Relaxed point defects in NbScNi6 (P63/mmc)

Each is one defect in a periodic cell, named by the atoms that it adds and removes. Nearby atoms may have rearranged, and its site needn't be the most stable one. Unless it was free, the lattice is the bulk crystal's, which may come from another functional.

One interstitial N atom (NNb6Ni36Sc6), relaxed in r2SCAN with the lattice free:
49
Lattice="7.8081 4.508 0 -15.6161 0 0 -26.0268 0 8.375" pbc="T T T"
Nb -15.614 0.009 0.05
N -15.614 0.009 2.089
Ni -9.074 0.701 2.091
Ni -6.538 0.701 2.086
Ni -19.553 0.819 2.086
Ni -11.675 0.819 2.091
Ni -17.234 0.945 2.089
Ni -13.993 0.945 2.089
Ni -7.806 2.646 2.089
Sc -15.614 2.962 2.089
Ni -12.943 3.016 2.086
Sc -10.363 3.041 2.089
Sc -5.249 3.041 2.089
Ni -2.669 3.016 2.091
Nb -15.614 0.009 4.127
Ni -28.601 0.014 4.201
Nb -26.025 0.009 4.219
Nb -20.819 0.009 4.205
Ni -18.243 0.018 4.198
Ni -24.732 2.238 4.201
Ni -22.115 2.236 4.198
Ni -19.53 2.271 4.183
Ni -16.933 2.284 4.201
Ni -14.292 2.282 4.198
Ni -11.698 2.27 4.183
Ni -15.614 4.503 4.183
Sc -28.627 1.511 6.276
Sc -23.423 1.513 6.276
Sc -18.216 1.513 6.276
Ni -31.227 1.58 6.259
Ni -26.027 1.58 6.293
Ni -20.819 1.59 6.276
Ni -27.258 3.727 6.276
Ni -24.784 3.735 6.259
Ni -22.063 3.729 6.259
Ni -19.575 3.729 6.293
Ni -16.855 3.735 6.293
Ni -14.38 3.727 6.276
Nb -36.435 0.009 8.348
Nb -31.23 0.009 8.333
Ni -39.012 0.018 8.354
Ni -28.654 0.014 8.351
Ni -35.14 2.236 8.354
Ni -32.522 2.238 8.351
Ni -29.941 2.27 8.369
Ni -27.346 2.282 8.354
Ni -24.706 2.284 8.351
Ni -22.109 2.271 8.369
Ni -26.024 4.503 8.369
